Relaxed structures from a DFT study of Cu on Y's site in Y2O3 (Ia-3)

They can include metastable forms and reference structures, such as a clean host or a free molecule. Learned potentials proposed many of the starting structures, and made any amorphous part.

A periodic cell (CuO96Y63, net moment 2 μB), relaxed in HSE06:
160
Lattice="0 -10.5872 -10.5872 10.5872 0 10.5872 -10.5872 -10.5872 0" pbc="T T T"
O -1.563 -11.86 -9.423
O -4.123 -14.276 -9.32
O -6.561 -17.052 -8.981
Y -7.941 -18.532 -7.939
Y -4.943 -15.884 -7.944
Y -2.644 -13.234 -7.94
Y -0.324 -10.61 -7.915
O -6.563 -14.724 -6.902
O -4.027 -11.749 -6.901
O 1.262 -9.411 -6.897
O -6.457 -19.613 -6.566
O -4.139 -17.489 -6.567
O -1.177 -12.192 -6.556
O -8.98 -17.149 -6.455
O -3.689 -14.611 -6.458
O -1.604 -9.321 -6.449
Y -5.294 -13.235 -5.643
Y -0.005 -7.934 -5.638
Y -2.644 -16.226 -5.298
Y -7.941 -15.532 -5.294
Y -2.654 -10.933 -5.288
Y 2.621 -10.264 -5.316
Y -5.298 -18.542 -4.954
Y 0.022 -13.209 -4.969
O -3.693 -19.907 -4.134
O -6.9 -17.156 -4.14
O -1.594 -14.603 -4.15
O 1.604 -11.85 -4.117
O -3.695 -9.319 -4.128
O -1.16 -17.482 -4.025
O -6.456 -14.273 -4.026
O -4.14 -12.193 -4.018
O 1.155 -8.984 -4.027
O -1.165 -6.892 -4.024
O -4.025 -17.046 -3.694
O -9.318 -14.716 -3.688
O 1.273 -14.718 -3.731
O -1.266 -11.743 -3.69
O 4.015 -9.444 -3.699
Y -5.639 -15.886 -2.653
Y -0.339 -15.877 -2.661
Y -2.646 -18.529 -2.647
Y -7.94 -13.235 -2.643
Y -2.647 -13.234 -2.646
Y 2.646 -13.234 -2.65
Y -4.955 -10.592 -2.632
Y 0.345 -10.582 -2.639
Y 5.638 -10.592 -2.649
Y -2.648 -7.94 -2.645
Y 2.647 -7.941 -2.646
Y -0.345 -5.289 -2.643
O -1.268 -20.016 -1.601
O 1.273 -17.036 -1.607
O -4.028 -14.726 -1.603
O -6.567 -11.751 -1.562
O 4.023 -11.752 -1.605
O -1.269 -9.423 -1.598
O 1.278 -6.438 -1.593
O -1.154 -14.276 -1.275
O 1.161 -12.196 -1.267
O -4.135 -8.986 -1.268
O 6.458 -8.989 -1.268
O 4.138 -6.897 -1.266
O -1.142 -3.687 -1.255
O -1.599 -17.15 -1.164
O -6.898 -14.619 -1.176
O 3.688 -14.614 -1.171
O -9.431 -12.201 -1.238
O 6.901 -11.861 -1.155
O 1.605 -9.312 -1.153
O -1.602 -6.562 -1.158
O -3.7 -11.866 -1.143
Y 0.004 -18.531 -0.344
Y -5.316 -13.26 -0.324
Y 5.296 -13.239 -0.35
Y 0.004 -7.927 -0.339
Y 2.651 -16.231 -0.002
Y -2.64 -15.536 -0.005
Y 2.647 -10.937 0.001
Y -2.65 -10.242 0.005
Y 7.954 -10.248 0.005
Y 2.672 -5.618 0.023
Y -2.632 -4.943 0.001
Y -7.96 -10.994 0.051
Y 0 -13.234 0.35
Y 5.298 -7.947 0.346
Y -5.295 -7.955 0.351
Y 0.05 -2.667 0.407
O 1.608 -14.612 1.158
O -1.605 -11.857 1.165
O -6.907 -9.349 1.157
O 3.686 -9.32 1.162
O -3.687 -6.568 1.155
O 6.897 -6.56 1.156
O 1.165 -17.486 1.27
O -4.118 -14.277 1.263
O -6.552 -12.314 1.331
O 4.136 -12.196 1.269
O -1.155 -8.98 1.274
O 9.443 -8.993 1.279
O 1.163 -6.856 1.273
O 1.727 -3.963 1.259
O -1.268 -14.719 1.608
O 1.269 -11.744 1.609
O -4.038 -9.446 1.607
O 6.568 -9.434 1.606
O 4.031 -6.47 1.605
O -1.238 -4.137 1.614
O 1.33 -1.259 1.727
Y 0.349 -15.881 2.647
Y -2.651 -13.235 2.647
Y 2.646 -13.234 2.647
Y -5.7 -10.638 2.627
Y 4.944 -10.588 2.648
Y -2.647 -7.941 2.647
Y 2.647 -7.937 2.647
Y 7.94 -7.941 2.647
Y 5.618 -5.272 2.622
Cu 2.647 -2.647 2.647
Y -0.351 -10.585 2.652
Y 0.406 -5.244 2.667
O 3.963 -4.035 3.567
O -4.056 -11.745 3.681
O 1.267 -9.416 3.689
O -1.256 -6.436 3.688
O 9.312 -6.447 3.689
O 1.157 -14.273 4.025
O -1.172 -12.193 4.027
O 4.128 -8.983 4.024
O 6.437 -6.888 4.016
O 1.259 -3.567 3.963
O 3.566 -1.331 4.035
O 3.685 -11.857 4.137
O -1.607 -9.314 4.139
O 1.613 -6.532 4.137
O 6.855 -4.021 4.131
Y 0 -7.926 4.944
Y 5.243 -2.628 4.887
Y 2.666 -4.887 5.244
Y -2.662 -10.938 5.293
Y 2.642 -10.237 5.297
Y 7.926 -5.633 5.29
Y -0.003 -13.23 5.644
Y 5.289 -7.937 5.639
O 3.687 -6.549 6.436
O 8.979 -4.02 6.449
O 1.605 -11.855 6.465
O 4.136 -3.68 6.532
O 6.435 -1.607 6.549
O 1.154 -8.981 6.568
O -1.274 -11.742 6.9
O 4.02 -9.432 6.902
O 6.561 -6.453 6.895
Y 2.646 -7.941 7.941
Y 4.943 -5.293 7.926
Y 7.94 -2.647 7.941
Y 0.35 -10.588 7.956
O 6.567 -4.139 8.981
O 4.139 -6.9 9.314
O 1.606 -9.332 9.446

A periodic cell (CuO96Y63, charge -1, net moment 1 μB), relaxed in HSE06:
160
Lattice="0 -10.5872 -10.5872 10.5872 0 10.5872 -10.5872 -10.5872 0" pbc="T T T"
O -1.456 -11.747 -9.374
O -4.13 -14.267 -9.325
O -6.566 -17.039 -8.992
Cu -0.075 -10.469 -8.398
Y -7.989 -18.551 -7.982
Y -4.942 -15.865 -7.948
Y -2.598 -13.164 -7.914
O 1.155 -9.48 -7.075
O -6.574 -14.723 -6.907
O -4.056 -11.737 -6.908
O -6.506 -19.574 -6.581
O -4.145 -17.496 -6.569
O -8.983 -17.174 -6.477
O -3.704 -14.617 -6.459
O -1.308 -12.381 -6.403
O -1.788 -9.183 -6.269
Y -0.057 -7.998 -5.699
Y -5.288 -13.234 -5.645
Y 2.579 -10.253 -5.359
Y -2.658 -16.22 -5.294
Y -7.949 -15.551 -5.309
Y -2.616 -10.947 -5.32
Y -5.315 -18.542 -4.963
Y -0.023 -13.242 -4.936
O -3.699 -19.907 -4.139
O -6.904 -17.162 -4.145
O -1.616 -14.641 -4.098
O 1.611 -11.86 -4.136
O -3.731 -9.331 -4.081
O 1.145 -8.999 -4.074
O -1.165 -17.495 -4.024
O -6.46 -14.291 -4.032
O -4.148 -12.21 -4.013
O -1.148 -6.891 -4.028
O -4.036 -17.052 -3.696
O -9.319 -14.726 -3.696
O 1.284 -14.743 -3.668
O 4.003 -9.453 -3.719
O -1.267 -11.752 -3.631
Y -5.647 -15.891 -2.652
Y -7.939 -13.241 -2.652
Y 2.651 -13.233 -2.652
Y 0.349 -10.594 -2.655
Y -2.64 -7.953 -2.663
Y 2.635 -7.953 -2.674
Y -0.352 -5.296 -2.65
Y -2.652 -18.531 -2.646
Y -0.35 -15.886 -2.64
Y -2.652 -13.238 -2.644
Y -4.943 -10.592 -2.645
Y 5.637 -10.581 -2.642
O -1.266 -20.016 -1.597
O 1.274 -17.044 -1.606
O -4.032 -14.739 -1.596
O -6.565 -11.763 -1.604
O 4.031 -11.741 -1.6
O -1.262 -9.425 -1.599
O 1.268 -6.458 -1.614
O -1.16 -14.283 -1.258
O -9.421 -12.19 -1.271
O 1.165 -12.194 -1.269
O -4.126 -8.981 -1.254
O 6.456 -8.981 -1.27
O 4.125 -6.914 -1.281
O -1.15 -3.672 -1.261
O -1.609 -17.158 -1.157
O -6.905 -14.621 -1.164
O 3.699 -14.606 -1.161
O 1.607 -9.316 -1.173
O -1.604 -6.558 -1.157
O -3.693 -11.862 -1.143
O 6.924 -11.852 -1.127
Y -0.003 -7.937 -0.352
Y 0.001 -18.527 -0.34
Y -5.296 -13.243 -0.345
Y 5.302 -13.231 -0.34
Y 2.652 -16.219 -0.005
Y -2.65 -15.545 0.01
Y -7.93 -10.933 -0.003
Y 2.646 -10.933 -0.002
Y -2.648 -10.236 -0.001
Y 7.978 -10.23 0.043
Y 2.643 -5.646 -0.004
Y -2.636 -4.929 0.009
Y -0.004 -13.232 0.345
Y -5.287 -7.93 0.349
Y 5.299 -7.941 0.347
Y 0.02 -2.619 0.372
O -6.88 -9.319 1.137
O 1.16 -17.458 1.245
O 1.605 -14.6 1.152
O -1.606 -11.852 1.163
O 3.677 -9.312 1.157
O -3.678 -6.555 1.161
O 6.889 -6.569 1.161
O 1.617 -4.019 1.167
O -4.132 -14.276 1.274
O -6.444 -12.195 1.274
O 4.125 -12.192 1.268
O -1.157 -8.978 1.272
O 9.457 -8.946 1.3
O 1.152 -6.892 1.27
O -1.27 -14.713 1.606
O 1.265 -11.738 1.605
O -4.02 -9.424 1.616
O 6.553 -9.438 1.597
O 4.018 -6.451 1.602
O -1.259 -4.105 1.601
O 1.308 -1.147 1.614
Y 0.344 -15.886 2.643
Y -2.648 -13.234 2.647
Y 2.642 -13.233 2.647
Y -5.645 -10.585 2.642
Y -0.35 -10.584 2.647
Y 4.936 -10.587 2.648
Y -2.647 -7.933 2.648
Y 2.644 -7.936 2.648
Y 7.952 -7.998 2.685
Y 0.346 -5.278 2.652
Y 5.644 -5.302 2.651
Y 2.636 -2.635 2.667
O -4.024 -11.739 3.693
O 1.265 -9.425 3.688
O -1.272 -6.444 3.69
O 9.313 -6.434 3.669
O 4.03 -4.132 3.696
O 1.152 -14.281 4.023
O -1.158 -12.19 4.026
O 4.128 -8.981 4.027
O 6.433 -6.884 4.033
O 1.172 -3.701 4.037
O 3.673 -11.857 4.135
O -1.608 -9.315 4.138
O 1.603 -6.564 4.138
O 6.905 -4.017 4.138
O 3.694 -1.269 4.136
Y -0.004 -7.936 4.948
Y 5.297 -2.646 4.949
Y -2.648 -10.934 5.297
Y 2.644 -10.239 5.296
Y 7.947 -5.651 5.287
Y 2.651 -4.949 5.299
Y -0.001 -13.237 5.642
Y 5.306 -7.953 5.647
O 1.602 -11.858 6.453
O 3.697 -6.567 6.455
O 8.979 -4.018 6.455
O 1.153 -8.98 6.564
O 4.143 -3.688 6.565
O 6.456 -1.602 6.575
O -1.267 -11.739 6.899
O 4.008 -9.439 6.906
O 6.571 -6.455 6.902
Y 0.351 -10.586 7.946
Y 2.649 -7.938 7.941
Y 4.957 -5.293 7.939
Y 7.95 -2.64 7.952
O 6.571 -4.128 8.98
O 4.142 -6.896 9.313
O 1.61 -9.317 9.428

A periodic cell (CuO96Y63, charge -2), relaxed in HSE06:
160
Lattice="0 -10.5872 -10.5872 10.5872 0 10.5872 -10.5872 -10.5872 0" pbc="T T T"
O -1.625 -11.858 -9.425
O -4.144 -14.26 -9.312
O -6.558 -17.025 -8.958
Y -7.911 -18.601 -7.985
Y -4.941 -15.891 -7.938
Y -2.648 -13.236 -7.938
Y -0.355 -10.59 -7.938
O -6.562 -14.715 -6.897
O -4.028 -11.742 -6.9
O 1.257 -9.441 -6.895
O -1.166 -12.191 -6.556
O -6.468 -19.515 -6.542
O -4.127 -17.466 -6.544
O -8.99 -17.154 -6.456
O -3.684 -14.603 -6.441
O -1.614 -9.313 -6.449
Y -5.296 -13.237 -5.641
Y 0.014 -7.943 -5.644
Y -2.636 -16.229 -5.292
Y -7.942 -15.548 -5.303
Y -2.648 -10.935 -5.291
Y 2.672 -10.266 -5.326
Y -5.276 -18.546 -4.947
Y 0.008 -13.231 -4.943
O -3.664 -19.901 -4.093
O -6.896 -17.157 -4.136
O -1.596 -14.611 -4.127
O 1.564 -11.842 -4.088
O -3.688 -9.313 -4.147
O -1.147 -17.486 -4.013
O -6.452 -14.282 -4.036
O -4.131 -12.198 -4.031
O 1.154 -8.977 -4.019
O -1.162 -6.895 -4.028
O -4.012 -17.043 -3.683
O -9.324 -14.733 -3.701
O 1.274 -14.716 -3.676
O -1.284 -11.74 -3.682
O 4.03 -9.436 -3.677
Y -5.642 -15.888 -2.654
Y 2.65 -13.225 -2.656
Y 2.647 -7.948 -2.656
Y -2.641 -18.522 -2.633
Y -0.336 -15.881 -2.639
Y -7.943 -13.235 -2.646
Y -2.651 -13.236 -2.64
Y -4.944 -10.592 -2.648
Y 0.341 -10.584 -2.643
Y 5.644 -10.586 -2.644
Y -2.655 -7.942 -2.643
Y -0.352 -5.295 -2.647
O -6.559 -11.747 -1.658
O -1.283 -20.027 -1.603
O 1.279 -17.047 -1.605
O -4.011 -14.748 -1.62
O 4.024 -11.742 -1.597
O -1.276 -9.413 -1.605
O 1.267 -6.453 -1.609
O -1.152 -14.274 -1.265
O -9.438 -12.213 -1.281
O 1.16 -12.191 -1.254
O -4.149 -8.982 -1.297
O 6.452 -8.98 -1.257
O 4.135 -6.911 -1.273
O -1.166 -3.692 -1.272
O -6.908 -14.642 -1.203
O 3.682 -14.606 -1.15
O -3.686 -11.86 -1.168
O 6.897 -11.858 -1.153
O 1.606 -9.319 -1.154
O -1.61 -6.56 -1.158
O -1.588 -17.152 -1.149
Y 0.02 -18.544 -0.348
Y -5.321 -13.237 -0.349
Y 5.289 -13.237 -0.347
Y -0.006 -7.944 -0.345
Y 2.664 -16.249 0.012
Y -2.641 -15.531 0.004
Y -7.899 -10.955 0.049
Y 2.643 -10.937 0.002
Y -2.676 -10.234 0.024
Y 7.938 -10.24 0.003
Y 2.639 -5.63 -0.001
Y -2.657 -4.949 0.009
Y 5.29 -7.937 0.348
Y 0.006 -2.647 0.35
Y 0 -13.236 0.359
Y -5.31 -8.008 0.386
O -7.079 -9.161 0.942
O -6.644 -12.437 1.109
O 1.614 -14.612 1.161
O -1.595 -11.854 1.158
O 3.69 -9.32 1.158
O 6.903 -6.57 1.152
O -3.682 -6.532 1.183
O 1.561 -4.049 1.152
O 1.143 -17.475 1.264
O -4.122 -14.288 1.255
O 4.134 -12.191 1.272
O -1.127 -8.982 1.279
O 9.423 -8.983 1.27
O 1.166 -6.91 1.266
O -3.959 -9.357 1.545
O -1.268 -14.716 1.609
O 1.275 -11.747 1.615
O 6.56 -9.428 1.611
O 4.026 -6.453 1.595
O -1.287 -4.134 1.611
O 1.225 -1.154 1.614
Y 0.353 -15.892 2.643
Y -2.682 -13.201 2.636
Y 2.648 -13.24 2.649
Y 4.944 -10.587 2.648
Y -2.681 -7.97 2.647
Y 2.646 -7.935 2.643
Y 7.94 -7.938 2.647
Y 0.341 -5.293 2.648
Y 5.641 -5.279 2.643
Y -0.347 -10.585 2.65
Y 2.665 -2.603 2.653
Cu -5.198 -10.266 3.483
O -4.001 -11.744 3.714
O 1.279 -9.43 3.682
O -1.264 -6.45 3.705
O 9.313 -6.453 3.684
O 4.027 -4.17 3.686
O 1.163 -14.275 4.022
O -1.158 -12.195 4.022
O 4.139 -8.981 4.02
O 6.449 -6.898 4.018
O 1.119 -3.726 4.039
O 3.689 -11.855 4.134
O -1.585 -9.32 4.149
O 1.617 -6.572 4.131
O 6.901 -4.022 4.119
O 3.51 -1.442 4.332
Y 0.004 -7.937 4.945
Y 5.257 -2.608 4.928
Y -2.661 -10.925 5.292
Y 2.645 -10.236 5.295
Y 7.935 -5.635 5.284
Y 2.65 -4.937 5.285
Y -0.008 -13.235 5.635
Y 5.289 -7.934 5.64
O 1.601 -11.861 6.437
O 3.683 -6.568 6.45
O 8.976 -4.027 6.452
O 1.166 -8.985 6.551
O 4.139 -3.698 6.575
O 6.441 -1.604 6.577
O -1.276 -11.761 6.9
O 4.03 -9.428 6.886
O 6.562 -6.447 6.891
Y 0.35 -10.595 7.943
Y 4.94 -5.297 7.943
Y 7.934 -2.648 7.937
Y 2.658 -7.96 7.964
O 6.557 -4.134 8.987
O 4.144 -6.884 9.311
O 1.559 -9.338 9.376

A periodic cell (CuO96Y63, net moment 2 μB), relaxed in DD-r2SCAN (26.7% exact exchange):
160
Lattice="0 -10.5661 -10.5661 10.5661 0 10.5661 -10.5661 -10.5661 0" pbc="T T T"
O -1.555 -11.837 -9.406
O -4.114 -14.247 -9.302
O -6.548 -17.019 -8.964
Y -7.924 -18.495 -7.923
Y -4.935 -15.852 -7.929
Y -2.638 -13.206 -7.925
Y -0.318 -10.591 -7.899
O -6.55 -14.695 -6.889
O -4.019 -11.725 -6.888
O 1.26 -9.391 -6.884
O -6.444 -19.578 -6.554
O -4.131 -17.454 -6.554
O -1.176 -12.168 -6.543
O -8.961 -17.114 -6.442
O -3.681 -14.582 -6.446
O -1.6 -9.303 -6.436
Y -5.284 -13.208 -5.63
Y -0.006 -7.918 -5.625
Y -2.639 -16.191 -5.287
Y -7.926 -15.502 -5.283
Y -2.649 -10.909 -5.278
Y 2.616 -10.248 -5.308
Y 0.025 -13.182 -4.965
Y -5.289 -18.506 -4.947
O -3.686 -19.867 -4.125
O -6.886 -17.122 -4.132
O -1.59 -14.573 -4.143
O 1.601 -11.826 -4.107
O -3.689 -9.3 -4.12
O -1.158 -17.447 -4.017
O -6.443 -14.244 -4.018
O -4.133 -12.169 -4.01
O 1.153 -8.967 -4.02
O -1.164 -6.878 -4.017
O -4.018 -17.012 -3.687
O -9.299 -14.686 -3.68
O 1.271 -14.689 -3.728
O -1.263 -11.719 -3.683
O 4.006 -9.426 -3.693
Y -0.336 -15.844 -2.657
Y -2.641 -18.491 -2.642
Y -5.627 -15.854 -2.648
Y -7.924 -13.207 -2.637
Y -2.642 -13.208 -2.641
Y 2.64 -13.208 -2.645
Y -4.948 -10.571 -2.626
Y 0.342 -10.561 -2.634
Y 5.625 -10.571 -2.644
Y -2.643 -7.924 -2.64
Y 2.641 -7.924 -2.641
Y -0.343 -5.278 -2.638
O -1.266 -19.975 -1.597
O 1.271 -17.002 -1.604
O -4.021 -14.696 -1.599
O -6.555 -11.726 -1.554
O 4.015 -11.73 -1.602
O -1.266 -9.403 -1.595
O 1.276 -6.423 -1.589
O -1.151 -14.247 -1.272
O 1.159 -12.172 -1.264
O -4.126 -8.968 -1.265
O 6.445 -8.971 -1.265
O 4.129 -6.882 -1.262
O -1.138 -3.679 -1.251
O -1.596 -17.115 -1.162
O -6.886 -14.588 -1.175
O 3.68 -14.585 -1.17
O -9.412 -12.177 -1.232
O 6.887 -11.837 -1.152
O 1.602 -9.293 -1.15
O -1.598 -6.548 -1.157
O -3.694 -11.842 -1.139
Y 0.004 -18.493 -0.342
Y -5.309 -13.233 -0.317
Y 5.285 -13.213 -0.348
Y 0.004 -7.909 -0.335
Y 2.646 -16.197 -0.002
Y -2.635 -15.506 -0.005
Y 2.641 -10.913 0.001
Y -2.645 -10.224 0.005
Y 7.939 -10.23 0.005
Y 2.666 -5.601 0.026
Y -2.626 -4.935 0.001
Y -7.948 -10.975 0.057
Y 0 -13.207 0.347
Y -5.285 -7.94 0.348
Y 5.287 -7.931 0.343
Y 0.056 -2.664 0.409
O 1.605 -14.583 1.155
O -1.603 -11.834 1.164
O -6.895 -9.334 1.155
O 3.677 -9.301 1.16
O -3.68 -6.555 1.152
O 6.882 -6.546 1.154
O 1.163 -17.451 1.268
O -4.109 -14.247 1.261
O -6.554 -12.309 1.337
O 4.128 -12.172 1.267
O -1.153 -8.961 1.272
O 9.426 -8.976 1.277
O 1.159 -6.837 1.272
O 1.742 -3.946 1.271
O -1.265 -14.69 1.606
O 1.266 -11.72 1.607
O -4.033 -9.429 1.605
O 6.555 -9.415 1.603
O 4.022 -6.458 1.602
O -1.233 -4.128 1.612
O 1.336 -1.27 1.743
Y 0.346 -15.849 2.642
Y -2.646 -13.209 2.643
Y 2.641 -13.208 2.642
Y -5.692 -10.622 2.619
Y -0.349 -10.563 2.647
Y 4.935 -10.566 2.642
Y -2.642 -7.924 2.642
Y 2.64 -7.92 2.641
Y 7.924 -7.924 2.642
Y 5.6 -5.257 2.617
Cu 2.641 -2.641 2.642
Y 0.408 -5.227 2.665
O 3.946 -4.013 3.541
O -4.052 -11.72 3.672
O 1.263 -9.396 3.681
O -1.252 -6.42 3.679
O 9.293 -6.434 3.681
O 1.27 -3.54 3.947
O 1.154 -14.243 4.017
O -1.171 -12.168 4.02
O 4.119 -8.964 4.016
O 6.422 -6.873 4.007
O 3.54 -1.337 4.013
O 3.676 -11.832 4.129
O -1.604 -9.294 4.132
O 1.611 -6.515 4.129
O 6.837 -4.012 4.124
Y 0 -7.909 4.935
Y 5.226 -2.619 4.875
Y 2.664 -4.874 5.227
Y -2.658 -10.914 5.283
Y 2.636 -10.218 5.286
Y 7.909 -5.619 5.279
Y -0.003 -13.202 5.632
Y 5.278 -7.922 5.626
O 3.678 -6.534 6.421
O 8.961 -4.012 6.436
O 1.601 -11.83 6.454
O 4.128 -3.672 6.516
O 6.42 -1.604 6.535
O 1.151 -8.962 6.555
O -1.272 -11.718 6.887
O 4.011 -9.413 6.888
O 6.548 -6.44 6.881
Y 0.347 -10.567 7.941
Y 2.641 -7.924 7.925
Y 4.934 -5.282 7.909
Y 7.924 -2.641 7.925
O 6.554 -4.131 8.963
O 4.131 -6.887 9.295
O 1.604 -9.315 9.43

A periodic cell (CuO96Y63, charge -1, net moment 1 μB), relaxed in DD-r2SCAN (26.7% exact exchange):
160
Lattice="0 -10.5661 -10.5661 10.5661 0 10.5661 -10.5661 -10.5661 0" pbc="T T T"
O -4.118 -14.235 -9.304
O -1.453 -11.719 -9.342
O -6.553 -17.006 -8.971
Cu -0.089 -10.459 -8.345
Y -7.974 -18.517 -7.966
Y -4.933 -15.832 -7.931
Y -2.591 -13.135 -7.899
O 1.145 -9.469 -7.059
O -6.559 -14.693 -6.892
O -4.046 -11.713 -6.892
O -6.495 -19.533 -6.567
O -4.135 -17.46 -6.555
O -8.964 -17.141 -6.463
O -3.692 -14.585 -6.445
O -1.287 -12.335 -6.404
O -1.776 -9.17 -6.268
Y -0.054 -7.981 -5.686
Y -5.276 -13.206 -5.631
Y -2.651 -16.186 -5.283
Y -7.932 -15.522 -5.297
Y -2.609 -10.92 -5.309
Y 2.573 -10.234 -5.348
Y -5.303 -18.505 -4.955
Y -0.02 -13.212 -4.93
O -3.691 -19.867 -4.13
O -6.889 -17.127 -4.136
O -1.611 -14.609 -4.092
O 1.61 -11.836 -4.126
O -3.718 -9.313 -4.076
O 1.143 -8.98 -4.064
O -1.162 -17.459 -4.015
O -6.446 -14.262 -4.023
O -4.138 -12.185 -4.005
O -1.144 -6.878 -4.02
O -4.027 -17.018 -3.688
O -9.3 -14.697 -3.688
O 1.282 -14.712 -3.661
O 3.996 -9.434 -3.711
O -1.263 -11.728 -3.625
Y -2.633 -7.937 -2.657
Y 2.631 -7.937 -2.668
Y -2.645 -18.494 -2.64
Y -5.632 -15.859 -2.646
Y -0.346 -15.854 -2.634
Y -7.922 -13.213 -2.646
Y -2.646 -13.211 -2.639
Y 2.647 -13.205 -2.645
Y -4.934 -10.571 -2.639
Y 0.347 -10.572 -2.648
Y 5.626 -10.559 -2.636
Y -0.348 -5.284 -2.644
O -1.262 -19.976 -1.593
O 1.273 -17.009 -1.602
O -4.023 -14.708 -1.593
O -6.551 -11.739 -1.6
O 4.025 -11.717 -1.596
O -1.258 -9.406 -1.595
O 1.267 -6.445 -1.61
O -1.157 -14.254 -1.255
O -9.402 -12.165 -1.267
O 1.164 -12.169 -1.265
O -4.117 -8.962 -1.252
O 6.445 -8.963 -1.265
O 4.117 -6.899 -1.277
O -1.146 -3.662 -1.256
O -1.605 -17.123 -1.154
O -6.89 -14.591 -1.161
O 3.693 -14.576 -1.157
O 1.605 -9.297 -1.169
O -1.6 -6.544 -1.154
O -3.684 -11.838 -1.14
O 6.913 -11.828 -1.123
Y 0.001 -18.492 -0.334
Y -5.285 -13.216 -0.341
Y 5.293 -13.203 -0.336
Y -0.001 -7.921 -0.349
Y 2.647 -16.185 -0.004
Y -2.643 -15.514 0.01
Y -7.916 -10.909 0
Y 2.642 -10.908 -0.001
Y -2.642 -10.217 0
Y 7.966 -10.212 0.046
Y 2.638 -5.631 -0.003
Y -2.629 -4.919 0.01
Y -0.003 -13.205 0.343
Y -5.276 -7.914 0.347
Y 5.289 -7.925 0.345
Y 0.019 -2.609 0.374
O -6.867 -9.3 1.136
O 1.158 -17.423 1.244
O 1.603 -14.57 1.15
O -1.602 -11.827 1.161
O 3.671 -9.293 1.156
O 6.877 -6.555 1.158
O -3.67 -6.54 1.16
O 1.615 -4.009 1.165
O -4.122 -14.246 1.272
O -6.431 -12.171 1.273
O 4.118 -12.167 1.267
O -1.153 -8.959 1.27
O 9.444 -8.933 1.3
O 1.151 -6.877 1.268
O -1.266 -14.683 1.604
O 1.264 -11.714 1.603
O -4.011 -9.404 1.614
O 6.541 -9.417 1.595
O 4.012 -6.437 1.6
O -1.255 -4.096 1.6
O 1.301 -1.139 1.614
Y 0.343 -15.853 2.638
Y -2.642 -13.207 2.642
Y 2.638 -13.206 2.643
Y -5.631 -10.563 2.638
Y -0.346 -10.562 2.643
Y 4.93 -10.565 2.644
Y -2.64 -7.917 2.643
Y 2.64 -7.919 2.644
Y 0.344 -5.267 2.648
Y 5.632 -5.29 2.647
Y 7.939 -7.979 2.675
Y 2.629 -2.626 2.662
O -4.015 -11.715 3.685
O 1.264 -9.405 3.682
O -1.268 -6.431 3.683
O 9.295 -6.42 3.662
O 4.023 -4.122 3.689
O 1.151 -14.252 4.016
O -1.155 -12.165 4.019
O 4.12 -8.962 4.019
O 6.423 -6.871 4.024
O 1.17 -3.693 4.03
O 3.667 -11.833 4.128
O -1.604 -9.295 4.13
O 1.602 -6.55 4.13
O 6.893 -4.009 4.131
O 3.688 -1.265 4.129
Y -0.002 -7.919 4.941
Y 5.287 -2.64 4.942
Y -2.641 -10.909 5.287
Y 2.64 -10.219 5.286
Y 7.933 -5.637 5.277
Y 2.647 -4.94 5.289
Y 0 -13.21 5.63
Y 5.297 -7.937 5.634
O 1.6 -11.834 6.441
O 3.691 -6.553 6.443
O 8.962 -4.01 6.443
O 1.153 -8.961 6.552
O 4.136 -3.679 6.553
O 6.444 -1.599 6.563
O -1.263 -11.715 6.886
O 4.003 -9.419 6.893
O 6.559 -6.442 6.889
Y 0.35 -10.564 7.931
Y 2.645 -7.922 7.926
Y 4.95 -5.282 7.924
Y 7.935 -2.634 7.937
O 6.56 -4.119 8.963
O 4.134 -6.881 9.297
O 1.608 -9.298 9.411
